Relaxed crystal structures

CrO(SO4) (C2/c), relaxed in r2SCAN+rVV10:
{"group": "C2/c", "cell": {"a": 6.507, "b": 7.894, "c": 6.756, "beta": 114.85}, "sites": [["Cr", "4b", 0, 0.5, 0], ["S", "4e", 0, 0.1678, 0.25], ["O", "4e", 0, 0.5649, 0.25], ["O", "8f", 0.1783, 1.0585, 0.4058], ["O", "8f", 0.0977, 0.2728, 0.1292]]}

MnO(SO4) (C2/c), relaxed in r2SCAN+rVV10:
{"group": "C2/c", "cell": {"a": 6.398, "b": 7.831, "c": 6.689, "beta": 114.91}, "sites": [["Mn", "4b", 0, 0.5, 0], ["S", "4e", 0, 0.1717, 0.25], ["O", "4e", 0, 0.5743, 0.25], ["O", "8f", 0.1794, 0.061, 0.4104], ["O", "8f", 0.1023, 0.2771, 0.1304]]}

PdS2O7 (P21), relaxed in r2SCAN+rVV10:
{"group": "P2_1", "cell": {"a": 4.919, "b": 8.303, "c": 7.151, "beta": 111.21}, "sites": [["Pd", "2a", 0.2062, 0.25, 0.2168], ["S", "2a", 0.8145, 0.4657, 0.4228], ["S", "2a", 0.4223, 0.569, 0.0283], ["O", "2a", 0.5906, 0.5943, 0.2702], ["O", "2a", 0.6466, 0.5609, 0.9413], ["O", "2a", 0.2482, 0.7145, 0.9828], ["O", "2a", 0.2575, 0.4204, 0.0013], ["O", "2a", 0.6576, 0.3151, 0.4087], ["O", "2a", 0.0655, 0.4514, 0.3618], ["O", "2a", 0.8834, 0.5495, 0.6108]]}

MnVO3(SO4) (P21), relaxed in r2SCAN+rVV10:
{"group": "P2_1", "cell": {"a": 4.97, "b": 7.843, "c": 7.224, "beta": 103.74}, "sites": [["Mn", "2a", 0.2328, 0.25, 0.2273], ["V", "2a", 0.7973, 0.4839, 0.4026], ["S", "2a", 0.3978, 0.5749, 0.0164], ["O", "2a", 0.5757, 0.6177, 0.2128], ["O", "2a", 0.5831, 0.5687, 0.8834], ["O", "2a", 0.1838, 0.703, 0.9704], ["O", "2a", 0.2871, 0.4003, 0.0203], ["O", "2a", 0.6172, 0.3108, 0.4083], ["O", "2a", 0.0925, 0.4333, 0.3356], ["O", "2a", 0.8671, 0.5942, 0.6097]]}

PdVO3(SO4) (P21), relaxed in r2SCAN+rVV10:
{"group": "P2_1", "cell": {"a": 5, "b": 7.919, "c": 7.352, "beta": 103.62}, "sites": [["Pd", "2a", 0.231, 0.25, 0.2234], ["V", "2a", 0.7896, 0.4843, 0.3923], ["S", "2a", 0.3992, 0.5659, 0.0015], ["O", "2a", 0.5622, 0.6055, 0.1974], ["O", "2a", 0.5955, 0.548, 0.8784], ["O", "2a", 0.2055, 0.7034, 0.9474], ["O", "2a", 0.2653, 0.3988, -0.0014], ["O", "2a", 0.6191, 0.3102, 0.4107], ["O", "2a", 0.0914, 0.445, 0.3313], ["O", "2a", 0.8606, 0.6096, 0.5814]]}

AgSO4 (I-4), relaxed in r2SCAN+rVV10:
{"group": "I-4", "cell": {"a": 5.871, "c": 4.475}, "sites": [["Ag", "2c", 0, 0.5, 0.25], ["S", "2a", 0, 0, 0], ["O", "8g", 0.1333, 0.1599, 0.1881]]}

CrO(SO4) (P-1), relaxed in r2SCAN+rVV10:
{"group": "P-1", "cell": {"a": 5.142, "b": 5.079, "c": 6.77, "alpha": 105.64, "beta": 105.71, "gamma": 100.58}, "sites": [["Cr", "1e", 0.5, 0.5, 0], ["Cr", "1h", 0.5, 0.5, 0.5], ["S", "2i", 0.8386, 0.1703, 0.2465], ["O", "2i", 0.4427, 0.5728, 0.245], ["O", "2i", 0.1286, 0.2187, 0.3876], ["O", "2i", 0.7495, 0.8838, 0.0813], ["O", "2i", 0.8333, 0.3824, 0.1329], ["O", "2i", 0.652, 0.1868, 0.3789]]}

Mn2(SO4)3 (R3), relaxed in r2SCAN+rVV10:
{"group": "R3", "cell": {"a": 7.793, "c": 11.943}, "sites": [["Mn", "3a", 0, 0, 0.822], ["Mn", "3a", 0, 0, 0.211], ["S", "9b", 0.3051, 0.0333, 0.0089], ["O", "9b", 0.1455, 0.9156, 0.0857], ["O", "9b", 0.2351, 0.1007, 0.9078], ["O", "9b", 0.4452, 0.2322, 0.06], ["O", "9b", 0.406, 0.9286, 0.9734]]}

V2(SO4)3 (P1), relaxed in r2SCAN+rVV10:
{"group": "P1", "cell": {"a": 6.148, "b": 6.178, "c": 6.249, "alpha": 81.46, "beta": 81.43, "gamma": 80.55}, "sites": [["V", "1a", 0, 0, 0], ["V", "1a", 0.3764, 0.3743, 0.3746], ["S", "1a", 0.196, 0.4655, 0.9084], ["S", "1a", 0.4737, 0.902, 0.1866], ["S", "1a", 0.9125, 0.1718, 0.4732], ["O", "1a", 0.0248, 0.3136, 0.946], ["O", "1a", 0.06, 0.3477, 0.4268], ["O", "1a", 0.0714, 0.6779, 0.9569], ["O", "1a", 0.3072, 0.4724, 0.685], ["O", "1a", 0.3252, 0.9554, 0.0145], ["O", "1a", 0.3716, 0.3888, 0.0532], ["O", "1a", 0.4147, 0.045, 0.363], ["O", "1a", 0.4675, 0.6754, 0.295], ["O", "1a", 0.6882, 0.2904, 0.4587], ["O", "1a", 0.6946, 0.927, 0.0697], ["O", "1a", 0.9349, 0.0474, 0.6877], ["O", "1a", 0.976, 0.0057, 0.3195]]}

MnVO3(SO4) (P21), relaxed in r2SCAN+rVV10:
{"group": "P2_1", "cell": {"a": 4.792, "b": 7.086, "c": 7.435, "beta": 98.91}, "sites": [["Mn", "2a", 0.249, 0.25, 0.261], ["S", "2a", 0.7724, 0.5296, 0.3708], ["V", "2a", 0.4239, 0.5928, -0.0172], ["O", "2a", 0.5888, 0.652, 0.2382], ["O", "2a", 0.5492, 0.5371, 0.7874], ["O", "2a", 0.0953, 0.6506, 0.9324], ["O", "2a", 0.4037, 0.3416, 0.0585], ["O", "2a", 0.6128, 0.3701, 0.4257], ["O", "2a", 0.0167, 0.4742, 0.2822], ["O", "2a", 0.8878, 0.6462, 0.53]]}

CrSO4 (C2/c), relaxed in r2SCAN+rVV10:
{"group": "C2/c", "cell": {"a": 5.374, "b": 7.844, "c": 6.909, "beta": 97.02}, "sites": [["Cr", "4a", 0, 0, 0], ["S", "4e", 0, 0.3507, 0.25], ["O", "8f", 0.005, 0.2484, 0.0726], ["O", "8f", 0.2264, 0.462, 0.2725]]}
